Relaxed crystal structures

Dy5Cr(BO3)6 (P-3), relaxed in r2SCAN:
{"group": "P-3", "cell": {"a": 4.898, "c": 16.264}, "sites": [["Cr", "1a", 0, 0, 0], ["Dy", "2d", "1/3", "2/3", 0.1523], ["Dy", "2d", "2/3", "1/3", 0.3263], ["Dy", "1b", 0, 0, 0.5], ["B", "2d", "2/3", "1/3", 0.0685], ["B", "2c", 0, 0, 0.2403], ["B", "2d", "1/3", "2/3", 0.4133], ["O", "6g", 0.3667, 0.2935, 0.0712], ["O", "6g", 0.2763, -0.0088, 0.2406], ["O", "6g", 0.052, 0.6652, 0.4134]]}

Dy5Co(BO3)6 (P-3), relaxed in r2SCAN:
{"group": "P-3", "cell": {"a": 4.866, "c": 16.234}, "sites": [["Co", "1a", 0, 0, 0], ["Dy", "2d", "1/3", "2/3", 0.149], ["Dy", "2d", "2/3", "1/3", 0.3246], ["Dy", "1b", 0, 0, 0.5], ["B", "2d", "2/3", "1/3", 0.0638], ["B", "2c", 0, 0, 0.2378], ["B", "2d", "1/3", "2/3", 0.4124], ["O", "6g", 0.3613, 0.2853, 0.068], ["O", "6g", 0.2768, -0.0105, 0.2383], ["O", "6g", 0.0505, 0.665, 0.4125]]}

Dy2ZnGa2O7 (Pnnm), relaxed in r2SCAN:
{"group": "Pnnm", "cell": {"a": 6.018, "b": 28.148, "c": 3.47}, "sites": [["Dy", "4g", 0.3262, 0.1546, 0], ["Dy", "4g", 0.3264, 0.3618, 0], ["Ga", "4g", 0.6581, 0.0401, 0], ["Ga", "4g", -0.0096, 0.2495, 0], ["Zn", "4g", 0.6681, 0.4564, 0], ["O", "4g", 0.335, 0.0293, 0], ["O", "4g", 0.3204, 0.4608, 0], ["O", "4g", 0.64, 0.1064, 0], ["O", "4g", 0.6766, 0.3871, 0], ["O", "4g", 0.9692, 0.1826, 0], ["O", "4g", 0.021, 0.3161, 0], ["O", "4g", 0.3225, 0.242, 0]]}

Dy2CuGa2O7 (Pnnm), relaxed in r2SCAN:
{"group": "Pnnm", "cell": {"a": 6.079, "b": 27.411, "c": 3.533}, "sites": [["Dy", "4g", 0.3414, 0.1515, 0], ["Dy", "4g", 0.3434, 0.3615, 0], ["Ga", "4g", 0.6588, 0.039, 0], ["Ga", "4g", 1.0079, 0.2499, 0], ["Cu", "4g", 0.6942, 0.46, 0], ["O", "4g", 0.3416, 0.0325, 0], ["O", "4g", 0.3014, 0.4666, 0], ["O", "4g", 0.6643, 0.1068, 0], ["O", "4g", 0.6869, 0.3904, 0], ["O", "4g", 0.9895, 0.1817, 0], ["O", "4g", 0.0287, 0.3179, 0], ["O", "4g", 0.3403, 0.2427, 0]]}

Dy5Mo(BO3)6 (P-3), relaxed in r2SCAN:
{"group": "P-3", "cell": {"a": 4.942, "c": 16.364}, "sites": [["Mo", "1a", 0, 0, 0], ["Dy", "2d", "1/3", "2/3", 0.1587], ["Dy", "2d", "2/3", "1/3", 0.3294], ["Dy", "1b", 0, 0, 0.5], ["B", "2d", "2/3", "1/3", 0.0745], ["B", "2c", 0, 0, 0.2445], ["B", "2d", "1/3", "2/3", 0.4148], ["O", "6g", 0.3785, 0.314, 0.0763], ["O", "6g", 0.2765, -0.0043, 0.2446], ["O", "6g", 0.0544, 0.666, 0.4148]]}

Dy5Mo(BO3)6 (P-1), relaxed in r2SCAN:
{"group": "P-1", "cell": {"a": 8.526, "b": 8.551, "c": 6.168, "alpha": 103.35, "beta": 62.35, "gamma": 119.83}, "sites": [["Mo", "1a", 0, 0, 0], ["Dy", "2i", 0.3256, 0.6645, 0.0021], ["Dy", "2i", 0.1753, 0.3311, 0.4978], ["Dy", "1f", 0.5, 0, 0.5], ["B", "2i", 0.2433, -0.0004, 0.2499], ["B", "2i", 0.592, 0.6747, 0.2377], ["B", "2i", 0.9217, 0.3287, 0.2458], ["O", "2i", 0.1488, 0.0878, 0.2384], ["O", "2i", 0.1552, 0.8149, 0.2593], ["O", "2i", 0.4262, 0.1002, 0.2602], ["O", "2i", 0.492, 0.7622, 0.2436], ["O", "2i", 0.5014, 0.4893, 0.2494], ["O", "2i", 0.7811, 0.7696, 0.2302], ["O", "2i", 0.8266, 0.4237, 0.2558], ["O", "2i", 0.8291, 0.1427, 0.2308], ["O", "2i", 0.1054, 0.4207, 0.2508]]}

Dy5W(BO3)6 (P-1), relaxed in r2SCAN:
{"group": "P-1", "cell": {"a": 8.524, "b": 8.551, "c": 6.168, "alpha": 103.34, "beta": 62.34, "gamma": 119.81}, "sites": [["W", "1a", 0, 0, 0], ["Dy", "2i", 0.3259, 0.6646, 0.0018], ["Dy", "2i", 0.1754, 0.3313, 0.498], ["Dy", "1f", 0.5, 0, 0.5], ["B", "2i", 0.243, -0.0005, 0.2503], ["B", "2i", 0.592, 0.6747, 0.2377], ["B", "2i", 0.9218, 0.3287, 0.246], ["O", "2i", 0.1483, 0.0877, 0.2387], ["O", "2i", 0.1552, 0.8149, 0.2591], ["O", "2i", 0.4256, 0.1003, 0.2609], ["O", "2i", 0.4922, 0.7623, 0.2433], ["O", "2i", 0.5014, 0.4895, 0.2498], ["O", "2i", 0.7813, 0.7695, 0.2299], ["O", "2i", 0.8261, 0.4233, 0.2562], ["O", "2i", 0.8296, 0.1427, 0.2308], ["O", "2i", 0.1056, 0.4211, 0.2508]]}

Dy5Tc(BO3)6 (P-1), relaxed in r2SCAN:
{"group": "P-1", "cell": {"a": 8.476, "b": 8.538, "c": 6.156, "alpha": 103.4, "beta": 62.37, "gamma": 119.86}, "sites": [["Tc", "1a", 0, 0, 0], ["Dy", "2i", 0.3206, 0.6644, 0.0035], ["Dy", "2i", 0.1813, 0.3314, 0.4951], ["Dy", "1f", 0.5, 0, 0.5], ["B", "2i", 0.2401, 0, 0.2519], ["B", "2i", 0.5967, 0.6788, 0.2323], ["B", "2i", 0.9243, 0.328, 0.2449], ["O", "2i", 0.1439, 0.0861, 0.238], ["O", "2i", 0.1533, 0.8156, 0.2653], ["O", "2i", 0.4232, 0.1043, 0.2646], ["O", "2i", 0.4928, 0.763, 0.24], ["O", "2i", 0.5092, 0.4937, 0.2483], ["O", "2i", 0.7876, 0.7765, 0.2242], ["O", "2i", 0.8309, 0.4264, 0.2567], ["O", "2i", 0.8281, 0.1424, 0.2251], ["O", "2i", 0.1089, 0.4188, 0.2497]]}
